Relaxed surfaces of LaMg2 (Fd-3m)

Miller indices refer to the conventional cell with roughly a = 8.8 Å. A slab's termination, or an adsorbate's site, needn't be the most stable one. Unless it was free, the lattice is the bulk crystal's, which may come from another functional.

A (311) slab (12 La and 24 Mg atoms), relaxed in RPBE:
36
Lattice="6.2878 0 0 0 20.8542 0 0 0 23.6833" pbc="T T F"
Mg 4.716 4.229 8.034
La 1.572 9.083 8.91
Mg 4.716 7.098 9.06
La 4.716 19.304 9.139
Mg 3.173 1.761 9.241
Mg 6.259 1.761 9.241
Mg 0.031 12.403 9.218
Mg 3.113 12.403 9.218
Mg 1.572 17.355 9.261
La 1.572 5.155 9.607
La 4.716 15.695 9.74
Mg 4.716 9.982 10.34
Mg 1.572 20.315 10.548
La 4.716 4.352 11.374
Mg 0.013 7.639 11.716
Mg 3.131 7.639 11.716
La 1.572 14.682 11.654
Mg 1.572 2.37 11.842
Mg 4.716 12.797 11.842
La 1.572 10.911 12.029
Mg 0.013 17.954 11.967
Mg 3.131 17.954 11.967
La 4.716 0.387 12.31
Mg 1.572 5.279 13.135
Mg 4.716 15.612 13.343
La 4.716 9.899 13.944
La 1.572 20.439 14.077
Mg 3.173 2.978 14.442
Mg 6.259 2.978 14.442
Mg 1.572 8.239 14.422
La 4.716 6.29 14.544
Mg 0.031 13.191 14.466
Mg 3.113 13.191 14.466
Mg 4.716 18.495 14.623
La 1.572 16.511 14.773
Mg 4.716 0.51 15.65

A (311) slab with H added as an adsorbate (1 H, 12 La and 24 Mg atoms), relaxed in RPBE with the first 23 atoms held:
37
Lattice="6.2878 0 0 0 20.8542 0 0 0 23.6833" pbc="T T F"
Mg 4.716 4.229 6.784
La 1.572 9.083 7.66
Mg 4.716 7.098 7.81
La 4.716 19.304 7.889
Mg 3.173 1.761 7.991
Mg 6.259 1.761 7.991
Mg 0.031 12.403 7.968
Mg 3.113 12.403 7.968
Mg 1.572 17.355 8.011
La 1.572 5.155 8.357
La 4.716 15.695 8.49
Mg 4.716 9.982 9.09
Mg 1.572 20.315 9.298
La 4.716 4.352 10.124
La 1.572 14.682 10.404
Mg 0.013 7.639 10.466
Mg 3.131 7.639 10.466
Mg 1.572 2.37 10.592
Mg 4.716 12.797 10.592
Mg 0.013 17.954 10.717
Mg 3.131 17.954 10.717
La 1.572 10.911 10.779
La 4.716 0.387 11.06
Mg 1.569 5.297 11.893
Mg 4.72 15.617 12.09
La 4.665 9.874 12.81
La 1.564 20.436 12.832
Mg 3.178 2.993 13.197
Mg 6.261 2.981 13.199
Mg 1.627 8.241 13.208
Mg 0.028 13.199 13.208
Mg 3.112 13.201 13.208
La 4.668 6.364 13.347
Mg 4.717 18.502 13.365
La 1.572 16.509 13.514
H 3.491 8.285 14.16
Mg 4.708 0.517 14.405

A (311) slab with H added as an adsorbate (1 H, 12 La and 24 Mg atoms), relaxed in RPBE with the first 23 atoms held:
37
Lattice="6.2878 0 0 0 20.8542 0 0 0 23.6833" pbc="T T F"
Mg 4.716 4.229 6.784
La 1.572 9.083 7.66
Mg 4.716 7.098 7.81
La 4.716 19.304 7.889
Mg 3.173 1.761 7.991
Mg 6.259 1.761 7.991
Mg 0.031 12.403 7.968
Mg 3.113 12.403 7.968
Mg 1.572 17.355 8.011
La 1.572 5.155 8.357
La 4.716 15.695 8.49
Mg 4.716 9.982 9.09
Mg 1.572 20.315 9.298
La 4.716 4.352 10.124
La 1.572 14.682 10.404
Mg 0.013 7.639 10.466
Mg 3.131 7.639 10.466
Mg 1.572 2.37 10.592
Mg 4.716 12.797 10.592
Mg 0.013 17.954 10.717
Mg 3.131 17.954 10.717
La 1.572 10.911 10.779
La 4.716 0.387 11.06
Mg 1.552 5.281 11.875
Mg 4.724 15.632 12.075
La 4.836 9.917 12.757
La 1.569 20.43 12.83
H 0.846 10.06 12.857
Mg 3.166 2.984 13.189
Mg 6.25 2.98 13.189
Mg 1.541 8.199 13.167
Mg 3.147 13.233 13.224
Mg 0.048 13.251 13.209
La 4.675 6.304 13.325
Mg 4.719 18.506 13.369
La 1.578 16.519 13.518
Mg 4.71 0.523 14.403

A (311) slab with H added as an adsorbate (1 H, 12 La and 24 Mg atoms), relaxed in RPBE with the first 23 atoms held:
37
Lattice="6.2878 0 0 0 20.8542 0 0 0 23.6833" pbc="T T F"
Mg 4.716 4.229 6.784
La 1.572 9.083 7.66
Mg 4.716 7.098 7.81
La 4.716 19.304 7.889
Mg 3.173 1.761 7.991
Mg 6.259 1.761 7.991
Mg 0.031 12.403 7.968
Mg 3.113 12.403 7.968
Mg 1.572 17.355 8.011
La 1.572 5.155 8.357
La 4.716 15.695 8.49
Mg 4.716 9.982 9.09
Mg 1.572 20.315 9.298
La 4.716 4.352 10.124
La 1.572 14.682 10.404
Mg 0.013 7.639 10.466
Mg 3.131 7.639 10.466
Mg 1.572 2.37 10.592
Mg 4.716 12.797 10.592
Mg 0.013 17.954 10.717
Mg 3.131 17.954 10.717
La 1.572 10.911 10.779
La 4.716 0.387 11.06
Mg 1.572 5.257 11.888
Mg 4.716 15.615 12.083
La 4.716 9.929 12.643
La 1.572 20.454 12.832
Mg 1.572 8.223 13.149
Mg 0.03 13.206 13.219
Mg 3.114 13.206 13.219
Mg 3.191 2.977 13.266
Mg 6.241 2.977 13.266
La 4.716 6.147 13.394
Mg 4.716 18.462 13.354
La 1.572 16.515 13.52
H 4.716 3.986 14.257
Mg 4.716 0.427 14.396

A (111) slab (4 La and 8 Mg atoms), relaxed in RPBE with the first 6 atoms held:
12
Lattice="6.2878 0 0 -3.1439 5.4454 0 0 0 23.9827" pbc="T T F"
Mg 0 1.815 11.029
Mg 3.144 1.815 11.029
Mg 1.572 4.538 11.029
La -1.572 4.538 12.954
Mg 4.716 0.908 13.596
La 1.572 2.723 14.237
La 4.716 0.908 8.063
Mg 1.572 2.723 8.377
La -1.572 4.538 9.107
Mg 3.153 0.005 16.106
Mg 6.279 0.005 16.106
Mg 4.716 2.713 16.106

A (111) slab (4 La and 8 Mg atoms), relaxed in RPBE with the first 6 atoms held:
12
Lattice="6.2878 0 0 -3.1439 5.4454 0 0 0 23.9827" pbc="T T F"
La 4.716 0.908 6.813
Mg 1.572 2.723 7.127
La -1.572 4.538 7.857
Mg 0 1.815 9.779
Mg 3.144 1.815 9.779
Mg 1.572 4.538 9.779
La -1.572 4.538 11.823
Mg 4.716 0.908 12.346
La 1.572 2.723 12.998
Mg 3.158 0.008 14.887
Mg 6.274 0.008 14.887
Mg 4.716 2.707 14.887

A (111) slab with H added as an adsorbate (1 H, 4 La and 8 Mg atoms), relaxed in RPBE with the first 6 atoms held:
13
Lattice="6.2878 0 0 -3.1439 5.4454 0 0 0 23.9827" pbc="T T F"
Mg 3.153 0.005 6.626
Mg 6.279 0.005 6.626
Mg 4.716 2.713 6.626
La 1.572 2.723 8.495
Mg 4.716 0.908 9.137
La -1.572 4.538 9.779
Mg -0.008 1.807 11.748
Mg 3.129 1.814 11.718
Mg 1.572 4.516 11.709
La -1.531 4.57 13.641
Mg 1.561 2.653 14.383
La 4.531 0.835 14.737
H 2.22 0.837 15.225

A (111) slab with H added as an adsorbate (1 H, 4 La and 8 Mg atoms), relaxed in RPBE with the first 6 atoms held:
13
Lattice="6.2878 0 0 -3.1439 5.4454 0 0 0 23.9827" pbc="T T F"
La 4.716 0.908 6.813
Mg 1.572 2.723 7.127
La -1.572 4.538 7.857
Mg 0 1.815 9.779
Mg 3.144 1.815 9.779
Mg 1.572 4.538 9.779
La -1.572 4.538 12.039
Mg 4.716 0.907 12.336
La 1.574 2.722 12.901
Mg 3.173 0.011 14.891
Mg 6.267 0.012 14.89
Mg 4.72 2.692 14.891
H 4.721 0.904 15.882

A (111) slab with H added as an adsorbate (1 H, 4 La and 8 Mg atoms), relaxed in RPBE with the first 6 atoms held:
13
Lattice="6.2878 0 0 -3.1439 5.4454 0 0 0 23.9827" pbc="T T F"
Mg 3.153 0.005 6.626
Mg 6.279 0.005 6.626
Mg 4.716 2.713 6.626
La 1.572 2.723 8.495
Mg 4.716 0.908 9.137
La -1.572 4.538 9.779
Mg -0.002 1.814 11.681
Mg 3.145 1.814 11.681
Mg 1.572 4.54 11.681
La -1.572 4.538 13.565
Mg 1.572 2.723 14.217
La 4.716 0.908 14.679
H -1.572 4.538 15.767

A (211) slab (16 La and 32 Mg atoms), relaxed in RPBE:
48
Lattice="6.2878 0 0 0 30.8036 0 0 0 22.9005" pbc="T T F"
Mg 3.154 2.626 8.058
Mg 6.278 2.626 8.058
Mg 4.716 22.957 8.62
Mg 1.572 0.064 8.807
Mg 4.716 7.51 8.797
La 1.572 24.907 8.788
Mg 1.572 15.384 8.919
La 1.572 21.307 8.869
La 1.572 5.81 8.978
La 1.572 9.453 9.031
Mg 0.031 28.201 9.579
Mg 3.113 28.201 9.579
Mg 0.029 12.708 9.756
Mg 3.115 12.708 9.756
Mg 1.572 18.034 10.393
Mg 4.716 25.648 10.374
La 4.716 19.895 10.505
La 4.716 0.567 10.643
Mg 4.716 10.218 10.613
Mg 1.572 2.606 10.681
La 4.716 4.496 10.678
La 4.716 15.876 10.8
Mg 3.148 23.124 11.355
Mg 6.284 23.124 11.355
Mg 0.004 7.68 11.545
Mg 3.14 7.68 11.545
La 1.572 14.928 12.101
La 1.572 26.308 12.223
Mg 4.716 28.198 12.219
Mg 1.572 20.585 12.288
La 1.572 30.237 12.257
La 1.572 10.909 12.395
Mg 1.572 5.155 12.527
Mg 4.716 12.77 12.507
Mg 3.173 18.096 13.144
Mg 6.258 18.096 13.144
Mg 3.175 2.603 13.322
Mg 6.257 2.603 13.322
La 4.716 21.351 13.869
La 4.716 24.994 13.923
La 4.716 9.496 14.031
Mg 4.716 15.42 13.981
La 4.716 5.897 14.113
Mg 1.572 23.294 14.104
Mg 4.716 30.74 14.093
Mg 1.572 7.847 14.28
Mg 0.01 28.177 14.843
Mg 3.134 28.177 14.843

A (211) slab with H added as an adsorbate (1 H, 16 La and 32 Mg atoms), relaxed in RPBE with the first 26 atoms held:
49
Lattice="6.2878 0 0 0 30.8036 0 0 0 22.9005" pbc="T T F"
Mg 3.154 2.626 6.808
Mg 6.278 2.626 6.808
Mg 4.716 22.957 7.37
Mg 4.716 7.51 7.547
La 1.572 24.907 7.538
Mg 1.572 0.064 7.557
La 1.572 21.307 7.619
La 1.572 5.81 7.728
Mg 1.572 15.384 7.669
La 1.572 9.453 7.781
Mg 0.031 28.201 8.329
Mg 3.113 28.201 8.329
Mg 0.029 12.708 8.506
Mg 3.115 12.708 8.506
Mg 1.572 18.034 9.143
Mg 4.716 25.648 9.124
La 4.716 19.895 9.255
La 4.716 0.567 9.393
Mg 1.572 2.606 9.431
La 4.716 4.496 9.428
Mg 4.716 10.218 9.363
La 4.716 15.876 9.55
Mg 3.148 23.124 10.105
Mg 6.284 23.124 10.105
Mg 0.004 7.68 10.295
Mg 3.14 7.68 10.295
La 1.573 14.929 10.844
La 1.575 26.323 10.868
Mg 1.561 20.592 11.032
Mg 4.712 28.209 10.959
La 1.562 30.25 11.048
La 1.571 10.904 11.129
Mg 1.572 5.158 11.259
Mg 4.717 12.769 11.252
Mg 3.178 18.097 11.89
Mg 6.259 18.092 11.891
Mg 3.177 2.606 12.072
Mg 6.255 2.608 12.078
Mg 4.719 15.414 12.727
La 4.651 21.382 12.672
La 4.717 9.501 12.78
La 4.68 24.92 12.796
La 4.714 5.896 12.851
Mg 1.638 23.293 12.871
Mg 4.719 30.734 12.853
Mg 1.572 7.848 13.025
Mg 3.126 28.133 13.566
Mg 0.013 28.152 13.575
H 3.506 23.139 13.835

A (211) slab with H added as an adsorbate (1 H, 16 La and 32 Mg atoms), relaxed in RPBE with the first 26 atoms held:
49
Lattice="6.2878 0 0 0 30.8036 0 0 0 22.9005" pbc="T T F"
Mg 3.154 2.626 6.808
Mg 6.278 2.626 6.808
Mg 4.716 22.957 7.37
Mg 4.716 7.51 7.547
La 1.572 24.907 7.538
Mg 1.572 0.064 7.557
La 1.572 21.307 7.619
La 1.572 5.81 7.728
Mg 1.572 15.384 7.669
La 1.572 9.453 7.781
Mg 0.031 28.201 8.329
Mg 3.113 28.201 8.329
Mg 0.029 12.708 8.506
Mg 3.115 12.708 8.506
Mg 1.572 18.034 9.143
Mg 4.716 25.648 9.124
La 4.716 19.895 9.255
La 4.716 0.567 9.393
Mg 1.572 2.606 9.431
La 4.716 4.496 9.428
Mg 4.716 10.218 9.363
La 4.716 15.876 9.55
Mg 3.148 23.124 10.105
Mg 6.284 23.124 10.105
Mg 0.004 7.68 10.295
Mg 3.14 7.68 10.295
La 1.52 14.969 10.856
La 1.573 26.34 10.94
Mg 1.567 20.595 11.019
Mg 4.717 28.201 10.966
La 1.575 30.237 11.025
La 1.655 10.962 11.166
Mg 1.574 5.152 11.252
Mg 4.673 12.767 11.287
Mg 3.163 18.112 11.89
Mg 6.244 18.122 11.888
Mg 3.176 2.597 12.069
Mg 6.257 2.591 12.063
H 3.532 11.596 12.545
La 4.713 21.362 12.616
Mg 4.7 15.485 12.729
La 4.714 24.966 12.678
La 4.722 5.862 12.821
La 4.699 9.567 12.787
Mg 1.573 23.306 12.846
Mg 4.716 30.734 12.849
Mg 1.582 7.835 13.024
Mg 0.012 28.157 13.593
Mg 3.135 28.155 13.593

A (311) slab (16 La and 32 Mg atoms), relaxed in r2SCAN:
48
Lattice="6.2173 0 0 0 20.6205 0 0 0 26.2443" pbc="T T F"
Mg 4.663 4.242 8.014
La 1.554 8.991 8.968
Mg 3.116 1.804 9.144
Mg 6.21 1.804 9.144
Mg 4.663 7.055 9.123
La 4.663 19.141 9.055
Mg 0.015 12.233 9.242
Mg 3.094 12.233 9.242
Mg 1.554 17.23 9.205
La 1.554 5.185 9.525
La 4.663 15.543 9.58
Mg 4.663 9.87 10.459
Mg 1.554 20.124 10.495
La 4.663 4.236 11.348
La 1.554 14.518 11.536
Mg 1.554 2.363 11.749
Mg 0.01 7.526 11.749
Mg 3.099 7.526 11.749
Mg 4.663 12.715 11.816
Mg 0.009 17.79 11.857
Mg 3.1 17.79 11.857
La 4.663 0.446 12.046
La 1.554 10.799 12.105
Mg 1.554 5.159 13.075
Mg 4.663 15.461 13.169
La 4.663 9.822 14.139
La 1.554 20.175 14.198
Mg 3.117 2.831 14.387
Mg 6.209 2.831 14.387
Mg 1.554 7.906 14.429
Mg 3.118 13.095 14.496
Mg 6.208 13.095 14.496
Mg 4.663 18.257 14.495
La 4.663 6.102 14.708
La 1.554 16.385 14.896
Mg 4.663 0.497 15.75
Mg 1.554 10.751 15.786
La 1.554 5.077 16.664
La 4.663 15.436 16.72
Mg 4.663 3.39 17.039
Mg 3.124 8.388 17.002
Mg 6.202 8.388 17.002
Mg 1.554 13.565 17.122
Mg 0.008 18.817 17.1
Mg 3.101 18.817 17.1
La 1.554 1.48 17.189
La 4.663 11.629 17.277
Mg 1.554 16.378 18.23

A (311) slab with O added as an adsorbate (16 La, 32 Mg and 1 O atoms), relaxed in r2SCAN with the first 25 atoms held:
49
Lattice="6.2173 0 0 0 20.6205 0 0 0 26.2443" pbc="T T F"
Mg 4.663 4.242 6.764
La 1.554 8.991 7.718
La 4.663 19.141 7.805
Mg 3.116 1.804 7.894
Mg 6.21 1.804 7.894
Mg 4.663 7.055 7.873
Mg 0.015 12.233 7.992
Mg 3.094 12.233 7.992
Mg 1.554 17.23 7.955
La 1.554 5.185 8.275
La 4.663 15.543 8.33
Mg 4.663 9.87 9.209
Mg 1.554 20.124 9.245
La 4.663 4.236 10.098
La 1.554 14.518 10.286
Mg 1.554 2.363 10.499
Mg 0.01 7.526 10.499
Mg 3.099 7.526 10.499
Mg 4.663 12.715 10.566
Mg 0.009 17.79 10.607
Mg 3.1 17.79 10.607
La 4.663 0.446 10.796
La 1.554 10.799 10.855
Mg 1.554 5.159 11.825
Mg 4.663 15.461 11.919
La 4.647 9.844 12.874
La 1.528 20.225 12.907
Mg 6.213 2.804 13.102
Mg 3.121 2.824 13.226
Mg 1.54 7.957 13.157
Mg 3.108 13.113 13.229
Mg 6.206 13.11 13.231
Mg 4.648 18.274 13.224
La 4.663 6.129 13.38
La 1.536 16.401 13.653
Mg 1.544 10.79 14.533
Mg 4.65 0.494 14.566
La 1.546 5.125 15.503
La 4.651 15.403 15.464
Mg 6.18 8.424 15.726
Mg 3.135 8.477 15.73
Mg 3.106 18.734 15.823
Mg 6.192 18.752 15.836
Mg 4.809 3.438 15.871
Mg 1.549 13.571 15.865
La 4.663 11.703 16.024
La 1.486 1.478 16.28
O 0.514 3.41 16.527
Mg 1.546 16.349 16.992

A (311) slab with O added as an adsorbate (16 La, 32 Mg and 1 O atoms), relaxed in r2SCAN with the first 25 atoms held:
49
Lattice="6.2173 0 0 0 20.6205 0 0 0 26.2443" pbc="T T F"
Mg 4.663 4.242 6.764
La 1.554 8.991 7.718
La 4.663 19.141 7.805
Mg 3.116 1.804 7.894
Mg 6.21 1.804 7.894
Mg 4.663 7.055 7.873
Mg 0.015 12.233 7.992
Mg 3.094 12.233 7.992
Mg 1.554 17.23 7.955
La 1.554 5.185 8.275
La 4.663 15.543 8.33
Mg 4.663 9.87 9.209
Mg 1.554 20.124 9.245
La 4.663 4.236 10.098
La 1.554 14.518 10.286
Mg 1.554 2.363 10.499
Mg 0.01 7.526 10.499
Mg 3.099 7.526 10.499
Mg 4.663 12.715 10.566
Mg 0.009 17.79 10.607
Mg 3.1 17.79 10.607
La 4.663 0.446 10.796
La 1.554 10.799 10.855
Mg 1.554 5.159 11.825
Mg 4.663 15.461 11.919
La 4.663 9.849 12.858
La 1.554 20.112 12.983
Mg 0.02 2.837 13.165
Mg 3.089 2.837 13.165
Mg 1.554 7.939 13.154
Mg 3.123 13.104 13.241
Mg 6.203 13.104 13.241
Mg 4.663 18.297 13.221
La 4.663 6.096 13.505
La 1.554 16.335 13.604
Mg 4.663 0.599 14.439
Mg 1.554 10.788 14.537
La 1.554 5.213 15.335
La 4.663 15.564 15.454
O 1.554 20.059 15.547
Mg 3.133 8.444 15.733
Mg 6.193 8.444 15.733
Mg 4.663 3.431 15.801
Mg 3.121 18.797 15.845
Mg 6.205 18.797 15.845
Mg 1.554 13.588 15.856
La 4.663 11.671 16.028
La 1.554 1.515 16.147
Mg 1.554 16.35 16.946

A (111) slab (4 La and 8 Mg atoms), relaxed in r2SCAN with the first 6 atoms held:
12
Lattice="6.2173 0 0 -3.1087 5.3844 0 0 0 23.8892" pbc="T T F"
Mg 0 1.795 10.993
Mg 3.109 1.795 10.993
Mg 1.554 4.487 10.993
La -1.554 4.487 12.896
Mg 4.663 0.897 13.531
La 1.554 2.692 14.166
La 4.663 0.897 8.046
Mg 1.554 2.692 8.387
La -1.554 4.487 9.066
Mg 3.121 0.007 16.015
Mg 6.205 0.007 16.015
Mg 4.663 2.678 16.015

A (111) slab (4 La and 8 Mg atoms), relaxed in r2SCAN with the first 6 atoms held:
12
Lattice="6.2173 0 0 -3.1087 5.3844 0 0 0 23.8892" pbc="T T F"
La 4.663 0.897 6.796
Mg 1.554 2.692 7.137
La -1.554 4.487 7.816
Mg 0 1.795 9.743
Mg 3.109 1.795 9.743
Mg 1.554 4.487 9.743
La -1.554 4.487 11.794
Mg 4.663 0.897 12.286
La 1.554 2.692 12.912
Mg 3.129 0.012 14.794
Mg 6.197 0.012 14.794
Mg 4.663 2.669 14.794

A (111) slab with O added as an adsorbate (4 La, 8 Mg and 1 O atoms), relaxed in r2SCAN with the first 6 atoms held:
13
Lattice="6.2173 0 0 -3.1087 5.3844 0 0 0 23.8892" pbc="T T F"
Mg 3.121 0.007 6.624
Mg 6.205 0.007 6.624
Mg 4.663 2.678 6.624
La 1.554 2.692 8.474
Mg 4.663 0.897 9.108
La -1.554 4.487 9.743
Mg 1.565 4.491 11.595
Mg 0.031 1.797 11.719
Mg 3.141 1.788 11.741
La -1.607 4.483 13.56
Mg 1.596 2.805 14.348
La 4.79 0.784 14.944
O 2.804 4.353 14.95

A (111) slab with O added as an adsorbate (4 La, 8 Mg and 1 O atoms), relaxed in r2SCAN with the first 6 atoms held:
13
Lattice="6.2173 0 0 -3.1087 5.3844 0 0 0 23.8892" pbc="T T F"
Mg 3.121 0.007 6.624
Mg 6.205 0.007 6.624
Mg 4.663 2.678 6.624
La 1.554 2.692 8.474
Mg 4.663 0.897 9.108
La -1.554 4.487 9.743
Mg 3.115 1.769 11.629
Mg 1.535 4.505 11.629
Mg -0.005 1.792 11.737
La -1.52 4.507 13.568
Mg 1.707 2.78 14.118
La 4.523 0.816 15.053
O -0.356 5.179 15.292

A (111) slab (4 La and 8 Mg atoms), relaxed in r2SCAN with the first 6 atoms held:
12
Lattice="6.2173 0 0 -3.1087 5.3844 0 0 0 23.8892" pbc="T T F"
Mg 3.121 0.007 6.624
Mg 6.205 0.007 6.624
Mg 4.663 2.678 6.624
La 1.554 2.692 8.474
Mg 4.663 0.897 9.108
La -1.554 4.487 9.743
Mg 0.004 1.799 11.676
Mg 3.105 1.798 11.675
Mg 1.553 4.482 11.674
La -1.559 4.487 13.571
Mg 1.551 2.693 14.272
La 4.666 0.893 14.628

A (311) slab with N added as an adsorbate (12 La, 24 Mg and 1 N atoms), relaxed in RPBE with the first 23 atoms held:
37
Lattice="6.2878 0 0 0 20.8542 0 0 0 23.6833" pbc="T T F"
Mg 4.716 4.229 6.784
La 1.572 9.083 7.66
Mg 4.716 7.098 7.81
La 4.716 19.304 7.889
Mg 3.173 1.761 7.991
Mg 6.259 1.761 7.991
Mg 0.031 12.403 7.968
Mg 3.113 12.403 7.968
Mg 1.572 17.355 8.011
La 1.572 5.155 8.357
La 4.716 15.695 8.49
Mg 4.716 9.982 9.09
Mg 1.572 20.315 9.298
La 4.716 4.352 10.124
La 1.572 14.682 10.404
Mg 0.013 7.639 10.466
Mg 3.131 7.639 10.466
Mg 1.572 2.37 10.592
Mg 4.716 12.797 10.592
Mg 0.013 17.954 10.717
Mg 3.131 17.954 10.717
La 1.572 10.911 10.779
La 4.716 0.387 11.06
Mg 1.559 5.243 11.905
Mg 4.712 15.639 12.081
La 1.569 20.383 12.839
La 4.747 9.91 12.928
Mg 6.28 2.845 13.169
Mg 3.14 2.867 13.182
Mg 3.104 13.242 13.209
Mg 0.047 13.301 13.223
Mg 1.749 8.229 13.283
Mg 4.718 18.487 13.376
La 1.579 16.559 13.531
La 4.66 6.244 13.696
N 3.766 8.175 13.82
Mg 4.712 0.465 14.434

A (311) slab with N added as an adsorbate (12 La, 24 Mg and 1 N atoms), relaxed in RPBE with the first 23 atoms held:
37
Lattice="6.2878 0 0 0 20.8542 0 0 0 23.6833" pbc="T T F"
Mg 4.716 4.229 6.784
La 1.572 9.083 7.66
Mg 4.716 7.098 7.81
La 4.716 19.304 7.889
Mg 3.173 1.761 7.991
Mg 6.259 1.761 7.991
Mg 0.031 12.403 7.968
Mg 3.113 12.403 7.968
Mg 1.572 17.355 8.011
La 1.572 5.155 8.357
La 4.716 15.695 8.49
Mg 4.716 9.982 9.09
Mg 1.572 20.315 9.298
La 4.716 4.352 10.124
La 1.572 14.682 10.404
Mg 0.013 7.639 10.466
Mg 3.131 7.639 10.466
Mg 1.572 2.37 10.592
Mg 4.716 12.797 10.592
Mg 0.013 17.954 10.717
Mg 3.131 17.954 10.717
La 1.572 10.911 10.779
La 4.716 0.387 11.06
Mg 1.572 5.284 11.902
Mg 4.716 15.673 12.042
La 4.716 9.996 12.679
N 1.572 14.6 12.811
La 1.572 20.447 12.81
Mg 3.174 2.98 13.189
Mg 6.258 2.98 13.189
Mg 1.572 8.266 13.176
Mg 0.035 13.172 13.187
Mg 3.109 13.171 13.187
La 4.716 6.256 13.311
Mg 4.716 18.515 13.359
La 1.572 16.49 13.786
Mg 4.716 0.515 14.404

A (311) slab (12 La and 24 Mg atoms), relaxed in RPBE with the first 23 atoms held:
36
Lattice="6.2878 0 0 0 20.8542 0 0 0 23.6833" pbc="T T F"
Mg 4.716 4.229 6.784
La 1.572 9.083 7.66
Mg 4.716 7.098 7.81
La 4.716 19.304 7.889
Mg 3.173 1.761 7.991
Mg 6.259 1.761 7.991
Mg 0.031 12.403 7.968
Mg 3.113 12.403 7.968
Mg 1.572 17.355 8.011
La 1.572 5.155 8.357
La 4.716 15.695 8.49
Mg 4.716 9.982 9.09
Mg 1.572 20.315 9.298
La 4.716 4.352 10.124
La 1.572 14.682 10.404
Mg 0.013 7.639 10.466
Mg 3.131 7.639 10.466
Mg 1.572 2.37 10.592
Mg 4.716 12.797 10.592
Mg 0.013 17.954 10.717
Mg 3.131 17.954 10.717
La 1.572 10.911 10.779
La 4.716 0.387 11.06
Mg 1.571 5.281 11.884
Mg 4.716 15.615 12.087
La 4.715 9.901 12.7
La 1.572 20.428 12.837
Mg 3.174 2.983 13.193
Mg 6.258 2.984 13.192
Mg 1.571 8.245 13.169
Mg 0.029 13.202 13.218
Mg 3.115 13.204 13.217
La 4.715 6.299 13.299
Mg 4.716 18.501 13.37
La 1.571 16.513 13.518
Mg 4.716 0.523 14.405

A (111) slab with N added as an adsorbate (4 La, 8 Mg and 1 N atoms), relaxed in RPBE with the first 6 atoms held:
13
Lattice="6.2878 0 0 -3.1439 5.4454 0 0 0 23.9827" pbc="T T F"
Mg 3.153 0.005 6.626
Mg 6.279 0.005 6.626
Mg 4.716 2.713 6.626
La 1.572 2.723 8.495
Mg 4.716 0.908 9.137
La -1.572 4.538 9.779
Mg 3.094 1.734 11.68
Mg -0.033 1.845 11.656
Mg 1.593 4.539 11.812
La -1.774 4.463 13.482
N 2.276 4.569 13.949
Mg 1.456 2.647 14.373
La 4.646 0.779 15.016

A (111) slab with N added as an adsorbate (4 La, 8 Mg and 1 N atoms), relaxed in RPBE with the first 6 atoms held:
13
Lattice="6.2878 0 0 -3.1439 5.4454 0 0 0 23.9827" pbc="T T F"
Mg 3.153 0.005 6.626
Mg 6.279 0.005 6.626
Mg 4.716 2.713 6.626
La 1.572 2.723 8.495
Mg 4.716 0.908 9.137
La -1.572 4.538 9.779
Mg 0.001 1.798 11.66
Mg 3.143 1.798 11.66
Mg 1.572 4.521 11.754
La -1.572 4.498 13.445
N 1.572 4.569 13.871
Mg 1.572 2.551 14.32
La 4.716 0.8 15.071

A (111) slab (4 La and 8 Mg atoms), relaxed in RPBE with the first 6 atoms held:
12
Lattice="6.2878 0 0 -3.1439 5.4454 0 0 0 23.9827" pbc="T T F"
Mg 3.153 0.005 6.626
Mg 6.279 0.005 6.626
Mg 4.716 2.713 6.626
La 1.572 2.723 8.495
Mg 4.716 0.908 9.137
La -1.572 4.538 9.779
Mg 0.001 1.814 11.725
Mg 3.129 1.81 11.725
Mg 1.561 4.522 11.726
La -1.595 4.525 13.618
Mg 1.559 2.707 14.385
La 4.705 0.898 14.695

A (211) slab with N added as an adsorbate (16 La, 32 Mg and 1 N atoms), relaxed in RPBE with the first 26 atoms held:
49
Lattice="6.2878 0 0 0 30.8036 0 0 0 22.9005" pbc="T T F"
Mg 3.154 2.626 6.808
Mg 6.278 2.626 6.808
Mg 4.716 22.957 7.37
Mg 4.716 7.51 7.547
La 1.572 24.907 7.538
Mg 1.572 0.064 7.557
La 1.572 21.307 7.619
La 1.572 5.81 7.728
Mg 1.572 15.384 7.669
La 1.572 9.453 7.781
Mg 0.031 28.201 8.329
Mg 3.113 28.201 8.329
Mg 0.029 12.708 8.506
Mg 3.115 12.708 8.506
Mg 1.572 18.034 9.143
Mg 4.716 25.648 9.124
La 4.716 19.895 9.255
La 4.716 0.567 9.393
Mg 1.572 2.606 9.431
La 4.716 4.496 9.428
Mg 4.716 10.218 9.363
La 4.716 15.876 9.55
Mg 3.148 23.124 10.105
Mg 6.284 23.124 10.105
Mg 0.004 7.68 10.295
Mg 3.14 7.68 10.295
La 1.626 14.989 10.876
La 1.574 26.346 10.938
Mg 1.58 20.6 11.023
Mg 4.716 28.2 10.967
La 1.57 30.221 11.03
La 1.328 10.947 11.08
Mg 1.571 5.125 11.236
Mg 4.698 12.881 11.237
N 5.358 10.894 11.48
Mg 3.192 18.13 11.911
Mg 6.272 18.14 11.909
Mg 3.171 2.558 12.049
Mg 6.264 2.565 12.058
La 4.725 21.374 12.626
La 4.715 24.952 12.682
La 4.712 5.806 12.777
Mg 4.776 15.509 12.753
Mg 1.57 23.306 12.85
Mg 4.717 30.721 12.854
Mg 1.488 7.756 13.017
La 4.616 9.596 13.004
Mg 0.008 28.143 13.597
Mg 3.135 28.144 13.598
